Relaxed structures: Cmcm NiB(111) on P-1 Bi4O7(110)

4 cells of NiB(111) on 1 of Bi4O7(110), with [1-10] along [001]; the film is strained by +3.8% and −1.1% in the plane and −0.9% along its normal. The learned potential PET-MAD placed the film on the substrate, for up to three pairs of terminations. DFT then relaxed up to 6 Å on each side of the interface, with the rest of the substrate held and the rest of the film rigid, and the same atoms of each slab alone.

The interface (48 B, 40 Bi, 48 Ni and 70 O atoms), relaxed in r2SCAN+rVV10:
206
Lattice="7.8012 0 0 -1.9497 8.2982 0 0 0 51.2" pbc="T T F"
Bi 2.524 2.002 6.724
O 4.434 1.178 7.147
O 0.524 1.265 7.15
Bi 0.451 5.276 7.749
Bi 4.598 5.578 7.927
O 2.637 3.734 7.955
O -1.169 6.715 8.023
O 1.999 6.738 8.066
O 6.193 4.111 8.22
O 2.453 1.141 8.904
Bi 4.389 0.245 8.98
Bi 0.487 0.311 8.962
O 4.401 7.742 9.019
O 0.736 4.788 9.789
O 4.112 5.007 9.921
O 0.095 1.998 10.137
O 4.754 2.01 10.095
Bi 2.509 3.403 10.099
Bi 6.333 3.474 10.275
O -1.089 7.644 10.755
O 2.122 7.716 10.905
Bi 4.264 6.601 11.578
Bi 0.507 6.398 11.669
O 2.693 5.287 12.359
O 5.894 5.418 12.48
Bi 0.389 1.158 12.901
Bi 4.265 1.248 13.094
O 1.96 2.637 13.108
O 6.607 2.664 13.054
O 0.64 7.992 13.259
O 4.044 8.126 13.437
O 0.394 5.219 14.119
Bi 2.332 4.38 14.23
Bi 6.232 4.38 14.23
O 4.27 3.541 14.341
O 0.619 0.633 15.023
O 4.023 0.767 15.201
O 2.703 6.123 15.352
O 5.858 6.095 15.406
Bi 0.398 7.511 15.366
Bi 4.274 7.601 15.56
O 6.571 3.341 15.98
O 1.97 3.473 16.101
Bi 4.15 2.392 16.765
Bi 0.386 2.142 16.924
O 2.566 1.061 17.588
O 5.766 1.192 17.708
Bi 6.113 5.231 18.129
Bi 2.188 5.32 18.323
O -0.117 6.709 18.337
O 4.53 6.736 18.282
O 0.513 3.766 18.488
O 3.916 3.9 18.666
O 0.266 0.993 19.348
Bi 2.204 0.154 19.459
Bi 6.105 0.154 19.459
O 2.192 7.613 19.57
O 6.344 4.706 20.252
O 1.946 4.84 20.43
O 2.576 1.897 20.581
O 5.73 1.869 20.635
Bi 0.271 3.285 20.595
Bi 4.147 3.375 20.788
O 4.494 7.413 21.209
O -0.107 7.545 21.33
Bi 2.073 6.464 21.994
Bi 6.11 6.214 22.153
O 0.489 5.133 22.816
O 3.689 5.265 22.937
Bi 5.986 1.004 23.358
O 4.402 2.51 23.511
Bi 2.061 1.094 23.552
O -0.244 2.483 23.566
O -1.564 7.838 23.717
O 1.839 7.972 23.894
O 5.991 5.065 24.576
Bi 0.127 4.226 24.688
Bi 4.028 4.226 24.688
O 2.065 3.387 24.799
O 6.216 0.48 25.481
O 1.819 0.614 25.659
O 0.499 5.969 25.809
Bi 5.995 7.358 25.824
O 3.653 5.942 25.864
Bi 2.07 7.447 26.017
O 4.367 3.187 26.438
O -0.234 3.319 26.559
Bi 6.012 1.962 27.295
Bi 1.929 2.003 27.419
O 0.213 0.63 27.684
O 3.557 0.734 28.013
O 6.002 6.132 28.174
Bi 4.157 5.043 28.277
Bi -0.048 5.048 28.697
O 6.033 3.717 28.942
O 3.584 7.065 28.881
O 1.234 1.803 29.725
Bi 5.841 8.234 29.694
O 0.258 6.977 29.823
Bi 2.177 8.284 29.92
O 6.046 1.27 30.037
O 3.716 3.282 30.191
O -0.225 4.579 30.888
Bi 5.753 3.117 31.039
Bi 2.053 2.702 31.442
O 2.296 5.965 31.871
Bi 0.033 6.413 31.996
O 5.316 6.752 32.061
O 2.698 0.719 32.17
O -0.211 1.935 32.593
B 2.725 5.904 33.096
B 4.795 7.126 33.173
B 0.019 2.568 33.74
Ni 3.019 0.715 34.053
B 4.037 2.535 34.088
Ni 7.007 0.599 34.206
Ni 4.01 4.571 34.211
Ni 0.097 4.56 34.307
Ni 3.245 7.194 34.481
B 4.999 1.103 34.56
Ni 2.074 2.977 34.596
Ni 5.939 3.029 34.636
B 2.094 5.178 34.602
B 1.158 1.02 34.703
B 6.02 5.167 34.687
Ni -0.898 7.069 34.665
B 4.074 0.113 35.787
B 0.152 0.118 35.906
B 1.194 4.344 35.932
B 5.045 4.348 35.975
Ni 0.141 2.356 36.056
Ni 1.158 6.496 36.056
Ni 4.017 2.394 36.158
Ni 5.03 6.471 36.159
Ni 2.16 0.627 36.466
Ni 6.012 0.673 36.489
Ni 3.118 4.859 36.533
Ni -0.778 4.825 36.581
B 3.069 7.084 36.622
B 2.079 2.947 36.685
B 6 2.924 36.683
B -0.804 7.061 36.669
B 1.199 2.011 37.899
B 5.099 2.017 37.924
B 2.174 6.194 37.902
B 6.071 6.186 37.937
Ni 0.186 0.128 38.053
Ni 4.085 0.127 38.062
Ni 1.173 4.291 38.092
Ni 5.051 4.282 38.092
Ni 3.157 2.583 38.483
Ni 7.058 2.583 38.483
Ni 0.232 6.732 38.483
Ni 4.133 6.732 38.483
B 2.157 0.666 38.642
B 6.057 0.666 38.642
B -0.768 4.815 38.642
B 3.132 4.815 38.642
B 2.23 3.913 39.899
B 6.131 3.913 39.899
B -0.695 8.062 39.899
B 3.206 8.062 39.899
Ni 1.23 2 40.056
Ni 5.13 2 40.056
Ni 2.205 6.149 40.056
Ni 6.106 6.149 40.056
Ni 3.222 0.314 40.472
Ni 7.123 0.314 40.472
Ni 0.297 4.463 40.472
Ni 4.198 4.463 40.472
B 3.188 2.544 40.609
B 7.088 2.544 40.609
B 0.263 6.693 40.609
B 4.163 6.693 40.609
B 2.279 1.645 41.879
B 6.179 1.645 41.879
B -0.646 5.794 41.879
B 3.254 5.794 41.879
Ni 2.273 3.878 41.995
Ni 6.174 3.878 41.995
Ni -0.652 8.027 41.995
Ni 3.249 8.027 41.995
Ni 0.342 2.215 42.386
Ni 4.243 2.215 42.386
Ni 1.318 6.364 42.386
Ni 5.218 6.364 42.386
B 3.222 0.274 42.626
B 7.123 0.274 42.626
B 0.297 4.423 42.626
B 4.198 4.423 42.626
Ni 2.31 1.661 43.996
Ni 6.211 1.661 43.996
B -0.584 3.538 44.032
B 3.317 3.538 44.032
Ni -0.615 5.81 43.996
Ni 3.286 5.81 43.996
B 0.392 7.687 44.032
B 4.292 7.687 44.032
Ni 0.391 0.018 44.312
Ni 4.292 0.018 44.312
Ni 1.367 4.167 44.312
Ni 5.267 4.167 44.312
B 0.407 2.148 44.476
B 4.308 2.148 44.476
B 1.383 6.297 44.476
B 5.283 6.297 44.476

The strained slab of Cmcm NiB(111) alone (48 B and 48 Ni atoms), relaxed in r2SCAN+rVV10:
96
Lattice="7.8012 0 0 -1.9497 8.2982 0 0 0 24" pbc="T T F"
B 0.136 2.454 6.771
B 4.037 2.454 6.771
B 1.112 6.603 6.771
B 5.013 6.603 6.771
Ni 3.056 0.444 6.955
Ni 6.957 0.444 6.955
Ni 0.131 4.593 6.955
Ni 4.032 4.593 6.955
B 1.112 1.055 7.232
B 5.013 1.055 7.232
B 2.088 5.204 7.232
B 5.988 5.204 7.232
Ni 2.127 2.924 7.264
Ni 6.027 2.924 7.264
Ni -0.798 7.073 7.264
Ni 3.102 7.073 7.264
B 0.233 0.17 8.614
B 4.134 0.17 8.614
B 1.209 4.319 8.614
B 5.109 4.319 8.614
Ni 0.17 2.403 8.864
Ni 4.07 2.403 8.864
Ni 1.145 6.552 8.864
Ni 5.046 6.552 8.864
Ni 2.154 0.715 9.262
Ni 6.054 0.715 9.262
Ni -0.772 4.864 9.262
Ni 3.129 4.864 9.262
B 2.128 2.949 9.398
B 6.029 2.949 9.398
B -0.797 7.098 9.398
B 3.104 7.098 9.398
B 1.218 2.044 10.658
B 5.118 2.043 10.658
B 2.193 6.193 10.658
B 6.094 6.193 10.658
Ni 0.205 0.139 10.79
Ni 4.106 0.139 10.79
Ni 1.18 4.288 10.79
Ni 5.081 4.288 10.79
Ni 3.176 2.591 11.213
Ni 7.076 2.591 11.213
Ni 0.251 6.74 11.213
Ni 4.151 6.74 11.213
B 2.175 0.674 11.372
B 6.076 0.674 11.372
B -0.75 4.823 11.372
B 3.151 4.823 11.372
B 2.249 3.921 12.629
B 6.149 3.921 12.629
B -0.676 8.071 12.629
B 3.224 8.071 12.629
Ni 1.248 2.009 12.786
Ni 5.149 2.009 12.786
Ni 2.224 6.158 12.786
Ni 6.124 6.158 12.786
Ni 3.241 0.322 13.202
Ni 7.142 0.322 13.202
Ni 0.316 4.471 13.202
Ni 4.216 4.471 13.202
B 3.206 2.552 13.339
B 7.107 2.552 13.339
B 0.281 6.701 13.339
B 4.182 6.701 13.339
B 2.298 1.653 14.609
B 6.198 1.653 14.609
B -0.628 5.802 14.609
B 3.273 5.802 14.609
Ni 2.292 3.886 14.725
Ni 6.193 3.886 14.725
Ni -0.633 8.036 14.725
Ni 3.268 8.036 14.725
Ni 0.361 2.223 15.116
Ni 4.262 2.223 15.116
Ni 1.336 6.372 15.116
Ni 5.237 6.372 15.116
B 3.241 0.282 15.356
B 7.141 0.282 15.356
B 0.316 4.431 15.356
B 4.216 4.431 15.356
Ni 2.329 1.669 16.726
Ni 6.23 1.669 16.726
Ni -0.596 5.818 16.726
Ni 3.304 5.818 16.726
B -0.565 3.547 16.762
B 3.336 3.547 16.762
B 0.41 7.696 16.762
B 4.311 7.696 16.762
Ni 0.41 0.026 17.042
Ni 4.31 0.026 17.042
Ni 1.385 4.175 17.042
Ni 5.286 4.175 17.042
B 0.426 2.156 17.206
B 4.327 2.156 17.206
B 1.401 6.306 17.206
B 5.302 6.306 17.206

The interface (48 B, 40 Bi, 48 Ni and 70 O atoms), relaxed in r2SCAN+rVV10:
206
Lattice="7.8012 0 0 -1.9497 8.2982 0 0 0 51.2" pbc="T T F"
Bi 6.287 2.328 6.614
O 4.733 1.158 7.225
O 0.072 1.221 7.262
Bi 0.501 5.342 7.742
O 2.616 4.084 7.98
Bi 4.113 5.711 7.979
O 6.258 3.802 8.112
O -1.087 6.769 8.089
O 2.11 6.794 8.096
O 2.406 1.137 9.006
Bi 0.489 0.257 9.057
Bi 4.33 0.348 9.084
O 4.33 7.778 9.193
O 0.598 4.831 9.77
Bi 2.497 3.35 9.971
O 4.205 5.008 9.96
O 4.678 2.123 10.129
O 0.061 1.969 10.198
Bi 6.367 3.526 10.313
O -1.147 7.628 10.896
O 2.082 7.733 10.948
Bi 4.267 6.594 11.625
Bi 0.494 6.382 11.743
O 2.693 5.287 12.409
O 5.894 5.418 12.53
Bi 0.389 1.158 12.951
Bi 4.265 1.248 13.145
O 6.607 2.664 13.104
O 1.96 2.637 13.159
O 0.64 7.992 13.31
O 4.044 8.126 13.487
O 0.394 5.219 14.17
Bi 2.332 4.38 14.281
Bi 6.232 4.38 14.281
O 4.27 3.541 14.392
O 0.619 0.633 15.074
O 4.023 0.767 15.252
O 2.703 6.123 15.403
Bi 0.398 7.511 15.417
O 5.858 6.095 15.457
Bi 4.274 7.601 15.61
O 6.571 3.341 16.031
O 1.97 3.473 16.152
Bi 4.15 2.392 16.816
Bi 0.386 2.142 16.975
O 2.566 1.061 17.638
O 5.766 1.192 17.759
Bi 6.113 5.231 18.18
O 4.53 6.736 18.333
Bi 2.188 5.32 18.373
O -0.117 6.709 18.388
O 0.513 3.766 18.539
O 3.916 3.9 18.716
O 0.266 0.993 19.398
Bi 2.204 0.154 19.51
Bi 6.105 0.154 19.51
O 2.192 7.613 19.621
O 6.344 4.706 20.303
O 1.946 4.84 20.48
O 2.576 1.897 20.631
Bi 0.271 3.285 20.646
O 5.73 1.869 20.686
Bi 4.147 3.375 20.839
O 4.494 7.413 21.26
O -0.107 7.545 21.381
Bi 2.073 6.464 22.044
Bi 6.11 6.214 22.203
O 0.489 5.133 22.867
O 3.689 5.265 22.988
Bi 5.986 1.004 23.409
Bi 2.061 1.094 23.602
O -0.244 2.483 23.617
O 4.402 2.51 23.562
O -1.564 7.838 23.767
O 1.839 7.972 23.945
O 5.991 5.065 24.627
Bi 0.127 4.226 24.738
Bi 4.028 4.226 24.738
O 2.065 3.387 24.849
O 6.216 0.48 25.532
O 1.819 0.614 25.709
O 3.653 5.942 25.915
O 0.499 5.969 25.86
Bi 5.995 7.358 25.875
Bi 2.07 7.447 26.068
O 4.367 3.187 26.489
O -0.234 3.319 26.61
Bi 1.941 2.238 27.265
Bi 5.992 1.985 27.392
O 0.385 0.861 28.002
O 3.504 0.994 28.184
Bi 3.942 5.012 28.62
O 5.693 6.318 28.757
O 2.671 6.724 28.786
Bi -0.164 5.161 29.009
O 6.117 3.474 29.075
O 1.847 3.793 29.311
Bi 0.178 0.028 29.917
Bi 3.923 0.002 29.937
O 5.833 0.817 29.906
O 0.242 7.265 30.175
O 4.136 4.585 30.82
O 0.316 2.054 30.931
Bi 6.051 2.72 31.116
O -0.701 4.801 31.132
O 3.451 1.64 31.158
Bi 2.075 3.269 31.327
Bi 5.391 5.936 31.855
O 2.812 7.318 32.013
O 7.731 0.164 33.14
B 2.7 7.014 33.242
B -1.285 7.773 33.998
B 1.477 3.701 34.213
B 5.367 3.707 34.205
Ni 0.538 1.894 34.347
Ni 4.427 1.929 34.389
Ni 5.378 5.716 34.423
Ni 1.473 5.759 34.362
Ni 6.41 0.156 34.738
B 2.488 2.32 34.72
B 6.377 2.352 34.742
Ni -0.426 4.177 34.736
Ni 3.444 4.178 34.742
B -0.432 6.445 34.67
B 3.411 6.449 34.687
Ni 2.489 0.093 34.795
B 1.546 1.425 36.045
B 5.437 1.397 36.018
B 2.567 5.617 36.04
B -1.302 5.596 36.077
Ni 1.523 3.666 36.326
Ni 5.423 3.7 36.309
Ni -1.399 7.779 36.267
Ni 2.518 7.794 36.266
Ni -0.402 1.946 36.664
Ni 3.497 1.934 36.669
Ni 0.601 6.159 36.678
Ni 4.49 6.156 36.672
B 2.516 0.043 36.818
B 6.409 0.047 36.795
B -0.409 4.219 36.849
B 3.483 4.226 36.837
B 2.586 3.294 38.081
B 6.476 3.294 38.081
B -0.357 7.456 38.082
B 3.549 7.457 38.069
Ni 1.558 1.396 38.211
Ni 5.46 1.392 38.203
Ni 2.544 5.559 38.211
Ni 6.439 5.563 38.22
Ni 0.632 3.853 38.636
Ni 4.532 3.853 38.636
Ni 1.607 8.002 38.636
Ni 5.508 8.002 38.636
B -0.369 1.936 38.794
B 3.532 1.936 38.794
B 0.607 6.085 38.794
B 4.508 6.085 38.794
B 2.63 1.034 40.051
B 6.531 1.034 40.051
B -0.295 5.183 40.051
B 3.605 5.183 40.051
Ni 2.605 3.271 40.209
Ni 6.505 3.271 40.209
Ni -0.321 7.42 40.209
Ni 3.58 7.42 40.209
Ni 0.697 1.584 40.625
Ni 4.598 1.584 40.625
Ni 1.672 5.733 40.625
Ni 5.573 5.733 40.625
B 0.662 3.814 40.762
B 4.563 3.814 40.762
B 1.638 7.963 40.762
B 5.538 7.963 40.762
B -0.246 2.915 42.032
B 3.654 2.915 42.032
B 0.729 7.064 42.032
B 4.63 7.064 42.032
Ni 2.673 0.999 42.148
Ni 6.574 0.999 42.148
Ni -0.252 5.148 42.148
Ni 3.649 5.148 42.148
Ni 1.718 3.485 42.538
Ni 5.618 3.485 42.538
Ni -1.208 7.634 42.538
Ni 2.693 7.634 42.538
B 0.697 1.544 42.779
B 4.597 1.544 42.779
B 1.672 5.693 42.779
B 5.573 5.693 42.779
Ni -0.215 2.931 44.148
Ni 3.686 2.931 44.148
Ni 0.76 7.08 44.148
Ni 4.661 7.08 44.148
B 3.716 0.659 44.185
B 7.617 0.659 44.185
B 0.791 4.809 44.185
B 4.692 4.809 44.185
Ni 1.766 1.288 44.465
Ni 5.667 1.288 44.465
Ni -1.159 5.437 44.465
Ni 2.742 5.437 44.465
B 1.782 3.418 44.629
B 5.683 3.418 44.629
B -1.143 7.567 44.629
B 2.758 7.567 44.629
